Relaxed structures from a DFT study of cleavage through a sheet of Cu on Al sites in the (111) plane of Al (Fm-3m); 3.63 Cu per nm² or 1 per 4 primitive cells of the plane, neutral cell, cut between atomic planes 2.30 Å apart

They can include metastable forms, forms that only their symmetry keeps from distorting, and reference structures, such as a clean host or a free molecule. Many lattices were held, and may come from another functional. Learned potentials proposed many of the starting structures, and made any amorphous part.

A slab (27 Al and 1 Cu atoms), relaxed in r2SCAN with the first 4 atoms held:
28
Lattice="5.6401 0 0 2.82 4.8844 0 0 0 26.3" pbc="T T F"
Al 1.408 0.813 13.158
Al 4.228 0.813 13.158
Al 2.818 3.255 13.158
Al 5.638 3.255 13.158
Al 1.408 0.813 6.203
Al 4.228 0.813 6.201
Al 2.819 3.255 6.201
Al 5.638 3.255 6.201
Al 2.819 1.627 8.534
Al 5.638 1.627 8.534
Al 4.228 4.069 8.534
Al 7.048 4.069 8.53
Al 4.228 2.441 10.841
Al 7.048 2.441 10.843
Al 5.638 4.883 10.843
Al 8.458 4.883 10.843
Al 2.814 1.624 15.484
Al 5.642 1.624 15.484
Al 4.228 4.074 15.484
Al 7.048 4.069 15.48
Al 4.228 2.441 17.742
Al 7.048 2.441 17.787
Al 5.638 4.883 17.787
Al 8.459 4.883 17.787
Cu 1.408 0.813 19.811
Al 4.228 0.822 20.081
Al 2.826 3.25 20.081
Al 5.631 3.25 20.081

A periodic cell of the crystal with a sheet of the guest (Al27Cu), relaxed in r2SCAN with its height free:
{"group": "R-3m", "cell": {"a": 5.64, "c": 47.994}, "sites": [["Al", "6c", 0, 0, 0.1428], ["Al", "6c", 0, 0, 0.2859], ["Al", "6c", 0, 0, 0.4279], ["Al", "9e", 0, 0.5, 0], ["Al", "18h", 0.0002, 0.5001, 0.1427], ["Al", "18h", 0.0009, 0.5004, 0.572], ["Al", "18h", 0.0028, 0.5014, 0.7131], ["Cu", "3a", 0, 0, 0]]}
